Relaxed structures: CaNiCu4

One point defect at a time was put into CaNiCu4: Ca interstitial; Ni interstitial. The perfect cell has 36 atoms. Its lattice was held, and the atoms relaxed.

CaNiCu4 (P-6m2), relaxed in PBEsol:
{"group": "P-6m2", "cell": {"a": 4.963, "c": 3.968}, "sites": [["Ca", "1a", 0, 0, 0], ["Cu", "1e", "2/3", "1/3", 0], ["Cu", "3k", 0.0018, 0.5009, 0.5], ["Ni", "1c", "1/3", "2/3", 0]]}

A neutral Ca interstitial in CaNiCu4 (P-6m2), 36-atom cell, relaxed in r2SCAN:
{"group": "P-62m", "cell": {"a": 8.656, "c": 7.954}, "sites": [["Ca", "1b", 0, 0, 0.5], ["Ca", "2c", "1/3", "2/3", 0], ["Ca", "2d", "1/3", "2/3", 0.5], ["Ca", "2e", 0, 0, 0.1601], ["Cu", "3f", 0, 0.3127, 0], ["Cu", "3g", 0, 0.3337, 0.5], ["Cu", "6i", 0, 0.5001, 0.2439], ["Cu", "12l", 0.1741, 0.823, 0.2552], ["Ni", "3f", 0, 0.6869, 0], ["Ni", "3g", 0, 0.6663, 0.5]]}

A neutral Ca interstitial in CaNiCu4 (P-6m2), 36-atom cell, relaxed in PBEsol:
{"group": "P-62m", "cell": {"a": 8.597, "c": 7.935}, "sites": [["Ca", "1b", 0, 0, 0.5], ["Ca", "2c", "1/3", "2/3", 0], ["Ca", "2d", "1/3", "2/3", 0.5], ["Ca", "2e", 0, 0, 0.1595], ["Cu", "3f", 0, 0.6872, 0], ["Cu", "3g", 0, 0.6649, 0.5], ["Cu", "6i", 0, 0.4999, 0.2431], ["Cu", "12l", 0.1739, 0.3505, 0.2555], ["Ni", "3f", 0, 0.3132, 0], ["Ni", "3g", 0, 0.3352, 0.5]]}

A neutral Ni interstitial in CaNiCu4 (P-6m2), 36-atom cell, relaxed in r2SCAN:
{"group": "P31m", "cell": {"a": 8.656, "c": 7.954}, "sites": [["Ca", "1a", 0, 0, 0.1105], ["Ca", "1a", 0, 0, 0.4998], ["Ca", "2b", "1/3", "2/3", 0.504], ["Ca", "2b", "1/3", "2/3", 0.9921], ["Cu", "3c", 0, 0.3139, 0.9958], ["Cu", "3c", 0, 0.341, 0.4964], ["Cu", "3c", 0, 0.4999, 0.2354], ["Cu", "3c", 0, 0.5012, 0.7536], ["Cu", "6d", 0.1635, 0.8345, 0.7423], ["Cu", "6d", 0.1716, 0.8255, 0.2537], ["Ni", "1a", 0, 0, 0.8172], ["Ni", "3c", 0, 0.6582, 0.4961], ["Ni", "3c", 0, 0.6847, 0.9969]]}

A neutral Ni interstitial in CaNiCu4 (P-6m2), 36-atom cell, relaxed in PBEsol:
{"group": "P31m", "cell": {"a": 8.597, "c": 7.935}, "sites": [["Ca", "1a", 0, 0, 0.4953], ["Ca", "1a", 0, 0, 0.8806], ["Ca", "2b", "1/3", "2/3", 0.0085], ["Ca", "2b", "1/3", "2/3", 0.4963], ["Cu", "3c", 0, 0.4991, 0.2456], ["Cu", "3c", 0, 0.5003, 0.7668], ["Cu", "3c", 0, 0.6583, 0.5042], ["Cu", "3c", 0, 0.6892, 0.0048], ["Cu", "6d", 0.1639, 0.3297, 0.2589], ["Cu", "6d", 0.1721, 0.3471, 0.7464], ["Ni", "1a", 0, 0, 0.175], ["Ni", "3c", 0, 0.3127, 0.0038], ["Ni", "3c", 0, 0.3427, 0.5043]]}
